Relaxed structures: MgSe0.3125Te0.6875/CdS0.3125Se0.125Te0.5625 on GaSb(001)

Each layer is strained to the substrate's lattice, and an alloy is one quasirandom cell.

Bulk CdS0.3125Se0.125Te0.5625, strained in its (001) plane (16 Cd, 5 S, 2 Se and 9 Te atoms), relaxed in r2SCAN+rVV10:
32
Lattice="8.6394 0 0 0 8.6394 0 0 0 12.9362" pbc="T T T"
Cd 0.152 0.01 0.629
Cd 0.098 4.32 0.606
Cd 4.156 0.16 0.794
Cd 4.221 4.162 0.778
S 2.102 0.048 2.301
Te 6.521 0.049 2.306
Se 2.103 4.283 2.333
Te 6.53 4.271 2.307
Cd 2.149 6.557 3.722
Cd 2.068 2.093 3.845
Cd 6.468 6.468 3.998
Cd 6.59 2.175 4.136
Se 0.102 2.206 5.628
Te 4.244 2.192 5.632
Te 0.078 6.447 5.627
Te 4.225 6.434 5.626
Cd 0.006 0.107 7.194
Cd 4.319 8.627 7.327
Cd 0.157 4.222 7.354
Cd 4.148 4.314 7.479
Te 2.113 0.039 9.004
Te 6.528 0.052 9.015
S 2.108 4.256 9.011
Te 6.515 4.273 9.003
Cd 2.011 6.325 10.482
Cd 2.156 2.288 10.656
Cd 6.656 6.482 10.705
Cd 6.479 2.165 10.862
S 4.248 2.165 12.146
S 0.07 2.169 12.153
S 0.094 6.477 12.168
Te 4.258 6.477 12.154

A superlattice of the two layers (24 Cd, 24 Mg, 6 S, 13 Se and 29 Te atoms), relaxed in r2SCAN:
96
Lattice="8.6394 0 0 0 8.6394 0 0 0 38.9091" pbc="T T T"
Mg 0.039 4.233 0.768
Mg 4.29 4.322 0.901
Mg 0.13 0.064 0.956
Mg 4.189 8.631 1.09
Te 6.527 4.34 2.499
Te 2.117 4.337 2.565
Se 2.114 8.617 2.611
Te 6.521 8.615 2.582
Mg 2.045 2.061 4.109
Mg 6.606 2.191 4.211
Mg 2.136 6.571 4.193
Mg 6.5 6.443 4.299
Se 0.043 2.175 5.722
Te 4.289 2.181 5.698
Se 0.037 6.461 5.71
Se 4.283 6.455 5.666
Mg 0.012 8.633 7.111
Mg 0.12 4.324 7.201
Mg 4.314 8.516 7.193
Mg 4.201 4.44 7.289
Se 2.137 4.335 8.825
Te 6.502 4.333 8.827
Te 6.504 8.627 8.83
Te 2.139 8.625 8.854
Mg 2.157 2.285 10.403
Mg 2.15 6.355 10.424
Mg 6.478 2.153 10.529
Mg 6.488 6.487 10.546
Te 0.038 2.15 12.187
Te 4.277 2.152 12.181
Te 0.04 6.482 12.181
Te 4.281 6.485 12.184
Mg 4.195 0 13.929
Mg 4.337 4.316 13.877
Mg 8.618 4.33 13.866
Mg 0.124 8.619 13.914
Te 2.15 4.351 15.542
Se 2.15 8.605 15.499
Te 6.49 8.608 15.498
Te 6.486 4.357 15.605
Mg 2.048 2.032 17.016
Mg 2.178 6.605 17.146
Mg 6.612 2.124 17.201
Mg 6.458 6.528 17.327
Se 0.078 2.106 18.649
Te 4.264 2.109 18.647
Se 0.062 6.543 18.623
Se 4.253 6.54 18.682
Cd 0.123 4.339 20.116
Cd 4.197 4.394 20.249
Cd 0.116 8.627 20.284
Cd 4.191 8.583 20.403
Te 6.521 4.31 21.804
S 2.115 0.002 21.896
Se 2.113 4.325 21.867
Te 6.514 0.001 21.963
Cd 2.108 2.106 23.378
Cd 2.123 6.541 23.353
Cd 6.495 6.405 23.633
Cd 6.563 2.227 23.672
Se 0.102 2.218 25.155
Te 4.244 2.201 25.214
Te 4.226 6.421 25.23
Te 0.083 6.438 25.274
Cd 0.002 0.147 26.776
Cd 4.326 8.63 26.914
Cd 0.155 4.184 26.954
Cd 4.146 4.307 27.087
Te 2.114 0.048 28.598
Te 6.531 0.06 28.615
S 2.105 4.251 28.615
Te 6.515 4.268 28.604
Cd 2.015 6.328 30.085
Cd 2.159 2.288 30.271
Cd 6.652 6.482 30.305
Cd 6.475 2.168 30.475
S 0.068 2.185 31.767
S 4.248 2.186 31.767
S 0.092 6.458 31.776
Te 4.258 6.458 31.773
Cd 0.164 0.007 33.152
Cd 0.073 4.319 33.197
Cd 4.145 0.161 33.325
Cd 4.243 4.161 33.378
S 2.1 0.059 34.843
Te 6.526 0.061 34.801
Se 2.101 4.265 34.911
Te 6.535 4.255 34.953
Cd 2.155 6.561 36.266
Cd 2.055 2.079 36.438
Cd 6.458 6.537 36.548
Cd 6.618 2.087 36.73
Te 4.249 2.096 38.209
Te 0.079 6.53 38.161
Te 4.22 6.536 38.187
Se 0.109 2.092 38.286
